Relaxed crystal structures

RhBeAl (Pnma), relaxed in r2SCAN:
{"group": "Pnma", "cell": {"a": 5.374, "b": 3.794, "c": 7.225}, "sites": [["Al", "4c", 0.0692, 0.25, 0.6271], ["Rh", "4c", 0.2499, 0.25, 0.309], ["Be", "4c", 0.0992, 0.25, -0.0184]]}

RhBeAl (P4/nmm), relaxed in r2SCAN:
{"group": "P4/nmm", "origin": 2, "cell": {"a": 2.938, "c": 8.332}, "sites": [["Be", "2c", 0.25, 0.25, 0.0658], ["Rh", "2c", 0.25, 0.25, 0.7825], ["Al", "2c", 0.25, 0.25, 0.3884]]}

PdPtAl (Pnma), relaxed in r2SCAN:
{"group": "Pnma", "cell": {"a": 5.426, "b": 4.086, "c": 7.822}, "sites": [["Pt", "4c", 0.8337, 0.25, 0.0667], ["Pd", "4c", 0.9577, 0.25, 0.7098], ["Al", "4c", 0.3024, 0.25, 0.1062]]}
